Relaxed structures: Fd-3m HfMo2(110) on Pnma YScO3(100)

1 cell of HfMo2(110) on 1 of YScO3(100), with [1-10] along [001]; the film is strained by +4.7% and +1.7% in the plane and −3.0% along its normal. The learned potential PET-MAD placed the film on the substrate, for up to three pairs of terminations. DFT then relaxed up to 6 Å on each side of the interface, with the rest of the substrate held and the rest of the film rigid, and the same atoms of each slab alone.

The strained slab of Fd-3m HfMo2(110) alone (10 Hf and 20 Mo atoms), relaxed in r2SCAN+rVV10:
30
Lattice="5.4169 0 0 0 7.8883 0 0 0 25.6" pbc="T T F"
Mo 1.154 0.892 7.167
Mo 3.857 1.071 7.164
Hf 2.466 3.911 7.242
Hf 5.176 5.936 7.241
Mo 5.154 2.881 8.273
Mo 2.443 6.959 8.275
Hf 5.151 0.02 9.614
Hf 2.443 1.938 9.614
Mo 1.08 4.906 9.599
Mo 3.788 4.941 9.599
Mo 5.148 2.959 10.906
Mo 2.438 6.894 10.909
Mo 1.09 0.981 12.181
Mo 3.798 0.984 12.182
Hf 2.445 3.944 12.181
Hf 5.151 5.908 12.181
Mo 5.153 2.955 13.471
Mo 2.443 6.9 13.473
Mo 1.093 4.928 14.742
Mo 3.803 4.927 14.74
Hf 5.154 0.01 14.775
Hf 2.445 1.96 14.774
Mo 5.156 2.989 16.057
Mo 2.449 6.867 16.058
Hf 2.449 3.955 17.266
Hf 5.161 5.903 17.27
Mo 1.096 0.981 17.359
Mo 3.806 0.98 17.362
Mo 5.163 2.917 18.422
Mo 2.46 6.931 18.428

The interface (10 Hf, 20 Mo, 42 O, 14 Sc and 14 Y atoms), relaxed in r2SCAN+rVV10:
100
Lattice="5.4169 0 0 0 7.8883 0 0 0 46.08" pbc="T T F"
O 3.432 0.138 7.01
O 3.432 3.809 7.009
O 0.574 1.974 7.457
Y 2.796 5.918 7.683
Sc 5.248 0.116 7.866
Sc 5.247 3.831 7.865
Y 2.654 1.975 8.02
O 4.911 5.918 8.02
O 1.573 4.487 8.965
O 1.574 7.346 8.965
O 4.4 0.506 9.614
O 4.399 3.435 9.612
O 1.989 1.973 10.287
Y 0.148 5.917 10.281
Sc 2.673 0.02 10.65
Sc 2.672 3.925 10.65
O 3.386 5.917 10.897
Y 5.303 1.973 11.041
O 1.044 4.484 11.795
O 1.046 7.349 11.796
O 3.734 0.532 12.407
O 3.734 3.413 12.407
Y 2.606 5.916 13.145
O 0.702 1.972 13.182
Sc 0 0 13.508
Sc 0 3.944 13.508
O 4.715 5.916 13.834
Y 2.811 1.972 13.872
O 1.683 4.476 14.61
O 1.683 7.357 14.61
O 4.392 0.532 15.264
O 4.392 3.413 15.264
O 2.006 1.972 16.04
Y 0.102 5.916 16.002
Sc 2.708 0 16.366
Sc 2.708 3.944 16.366
Y 5.314 1.972 16.73
O 3.41 5.916 16.692
O 1.025 4.476 17.467
O 1.025 7.357 17.467
O 3.734 0.532 18.121
O 3.734 3.413 18.121
O 0.702 1.972 18.897
Y 2.606 5.916 18.859
Sc 0 0 19.223
Sc 0 3.944 19.223
O 4.715 5.916 19.549
Y 2.811 1.972 19.587
O 1.683 4.476 20.325
O 1.683 7.357 20.325
O 4.376 3.445 20.946
O 4.397 0.558 20.974
Y 0.112 5.841 21.703
O 2.033 1.957 21.804
Sc 2.71 3.964 22.096
Sc 2.731 7.848 22.054
Y 5.315 2.068 22.436
O 3.45 5.899 22.495
O 0.98 4.344 23.129
O 1.097 7.218 23.196
O 3.843 3.416 23.747
O 3.684 0.462 23.804
O 0.567 1.867 24.665
Y 2.628 5.963 24.717
Sc 5.329 7.719 24.75
Sc 5.413 3.958 25.046
Y 2.736 2.08 25.076
O 4.772 5.888 25.44
O 1.881 4.2 25.711
O 1.538 7.544 26.224
Mo 0.029 1.467 26.831
Mo 1.647 3.604 27.745
Hf 0.07 6.37 27.673
Hf 2.804 0.395 27.858
Mo 4.193 3.375 27.918
Mo 2.87 5.338 29.036
Mo 0.191 1.46 29.223
Hf 2.896 2.473 30.419
Hf 0.202 4.445 30.388
Mo 4.228 7.327 30.38
Mo 1.528 7.351 30.359
Mo 0.191 1.47 31.705
Mo 2.9 5.427 31.678
Hf 2.908 0.491 32.979
Mo 1.555 3.456 32.98
Mo 4.264 3.453 32.978
Hf 0.201 6.416 32.979
Mo 0.201 1.446 34.226
Mo 2.909 5.437 34.255
Hf 2.912 2.517 35.536
Hf 0.201 4.446 35.581
Mo 1.576 7.376 35.55
Mo 4.249 7.376 35.552
Mo 0.207 1.483 36.756
Mo 2.909 5.465 36.974
Hf 2.917 0.642 38.01
Mo 1.604 3.528 38.045
Mo 4.222 3.528 38.05
Hf 0.203 6.516 38.032
Mo 0.196 1.654 39.1

The strained slab of Fd-3m HfMo2(110) alone (10 Hf and 20 Mo atoms), relaxed in r2SCAN+rVV10:
30
Lattice="5.4169 0 0 0 7.8883 0 0 0 25.6" pbc="T T F"
Mo 0.203 1.46 6.617
Mo 4.24 3.358 7.649
Mo 1.591 3.35 7.656
Hf 2.918 0.502 7.793
Hf 0.211 6.383 7.812
Mo 2.921 5.195 8.851
Mo 0.207 1.383 9.007
Hf 2.918 2.406 10.242
Hf 0.209 4.313 10.198
Mo 1.57 7.272 10.238
Mo 4.265 7.273 10.237
Mo 0.208 1.395 11.548
Mo 2.917 5.323 11.496
Hf 2.916 0.394 12.803
Mo 1.562 3.359 12.805
Mo 4.271 3.356 12.803
Hf 0.209 6.318 12.804
Mo 0.208 1.349 14.05
Mo 2.916 5.34 14.08
Hf 2.919 2.42 15.361
Hf 0.208 4.349 15.406
Mo 1.584 7.278 15.375
Mo 4.256 7.279 15.377
Mo 0.214 1.385 16.58
Mo 2.917 5.368 16.798
Hf 2.925 0.545 17.835
Mo 1.611 3.431 17.869
Mo 4.23 3.431 17.874
Hf 0.211 6.419 17.856
Mo 0.204 1.557 18.925

The interface (10 Hf, 20 Mo, 42 O, 14 Sc and 14 Y atoms), relaxed in r2SCAN+rVV10:
100
Lattice="5.4169 0 0 0 7.8883 0 0 0 44.8" pbc="T T F"
O 3.432 0.138 6.766
O 3.432 3.809 6.765
O 0.574 1.974 7.212
Y 2.796 5.918 7.439
Sc 5.248 0.116 7.622
Sc 5.247 3.831 7.621
Y 2.654 1.975 7.776
O 4.911 5.918 7.776
O 1.573 4.487 8.721
O 1.574 7.346 8.721
O 4.4 0.506 9.37
O 4.399 3.435 9.368
O 1.989 1.973 10.043
Y 0.148 5.917 10.037
Sc 2.673 0.02 10.406
Sc 2.672 3.925 10.406
O 3.386 5.917 10.653
Y 5.303 1.973 10.796
O 1.044 4.484 11.551
O 1.046 7.349 11.552
O 3.734 0.532 12.162
O 3.734 3.413 12.162
O 0.702 1.972 12.938
Y 2.606 5.916 12.9
Sc 0 0 13.264
Sc 0 3.944 13.264
Y 2.811 1.972 13.628
O 4.715 5.916 13.59
O 1.683 4.476 14.366
O 1.683 7.357 14.366
O 4.392 0.532 15.02
O 4.392 3.413 15.02
O 2.006 1.972 15.796
Y 0.102 5.916 15.758
Sc 2.708 0 16.122
Sc 2.708 3.944 16.122
O 3.41 5.916 16.447
Y 5.314 1.972 16.485
O 1.025 4.476 17.223
O 1.025 7.357 17.223
O 3.734 0.532 17.877
O 3.734 3.413 17.877
Y 2.606 5.916 18.615
O 0.702 1.972 18.653
Sc 0 0 18.979
Sc 0 3.944 18.979
Y 2.811 1.972 19.343
O 4.715 5.916 19.305
O 1.683 4.476 20.08
O 1.683 7.357 20.08
O 4.42 0.523 20.731
O 4.374 3.379 20.734
O 2.011 1.96 21.531
Y 0.095 5.98 21.464
Sc 2.753 0.014 21.84
Sc 2.697 3.923 21.787
O 3.38 5.908 22.097
Y 5.327 1.975 22.266
O 0.949 4.461 22.909
O 1.091 7.356 22.974
O 3.927 0.61 23.49
O 3.573 3.518 23.643
Y 2.439 5.796 24.159
O 0.651 2.062 24.513
Sc 5.212 4.161 24.668
Sc 0.107 0.005 24.874
O 4.531 6.057 24.867
Y 2.835 1.815 24.985
O 2.033 7.526 25.553
O 1.4 4.481 26.035
Mo 0.351 2.593 26.76
Mo 3.509 6.476 26.809
Mo 1.88 0.381 27.834
Mo 4.61 0.404 27.894
Hf 3.346 3.397 27.948
Hf 0.615 5.301 27.892
Mo 0.603 2.344 29.183
Mo 3.304 6.287 29.278
Hf 3.3 1.342 30.49
Mo 1.954 4.315 30.482
Mo 4.68 4.301 30.528
Hf 0.605 7.304 30.497
Mo 0.604 2.353 31.792
Mo 3.314 6.297 31.79
Mo 1.96 0.379 33.083
Mo 4.667 0.382 33.085
Hf 3.314 3.341 33.084
Hf 0.604 5.305 33.084
Mo 3.311 6.277 34.349
Mo 0.608 2.369 34.352
Hf 3.322 1.335 35.63
Hf 0.6 7.316 35.633
Mo 1.961 4.322 35.675
Mo 4.672 4.322 35.68
Mo 0.589 2.346 37.015
Mo 3.338 6.293 37.007
Mo 1.97 0.387 37.986
Hf 3.308 3.278 38.047
Hf 0.619 5.369 38.044
Mo 4.667 0.384 38.08

The strained slab of Fd-3m HfMo2(110) alone (10 Hf and 20 Mo atoms), relaxed in r2SCAN+rVV10:
30
Lattice="5.4169 0 0 0 7.8883 0 0 0 25.6" pbc="T T F"
Mo 0.6 2.337 7.165
Mo 3.309 6.323 7.164
Mo 1.951 0.386 8.187
Mo 4.66 0.385 8.187
Hf 3.304 3.358 8.357
Hf 0.596 5.302 8.357
Mo 0.596 2.368 9.535
Mo 3.304 6.293 9.534
Hf 3.304 1.345 10.825
Hf 0.595 7.316 10.825
Mo 1.95 4.33 10.881
Mo 4.658 4.331 10.883
Mo 0.595 2.359 12.132
Mo 3.305 6.303 12.131
Mo 1.95 0.384 13.424
Mo 4.658 0.388 13.425
Hf 3.304 3.347 13.425
Hf 0.594 5.311 13.424
Mo 0.598 2.375 14.692
Mo 3.301 6.283 14.69
Hf 3.312 1.34 15.971
Mo 1.951 4.328 16.015
Mo 4.663 4.327 16.021
Hf 0.59 7.322 15.973
Mo 3.328 6.299 17.347
Mo 0.579 2.352 17.356
Mo 1.96 0.393 18.327
Mo 4.657 0.389 18.42
Hf 3.298 3.283 18.387
Hf 0.609 5.375 18.384
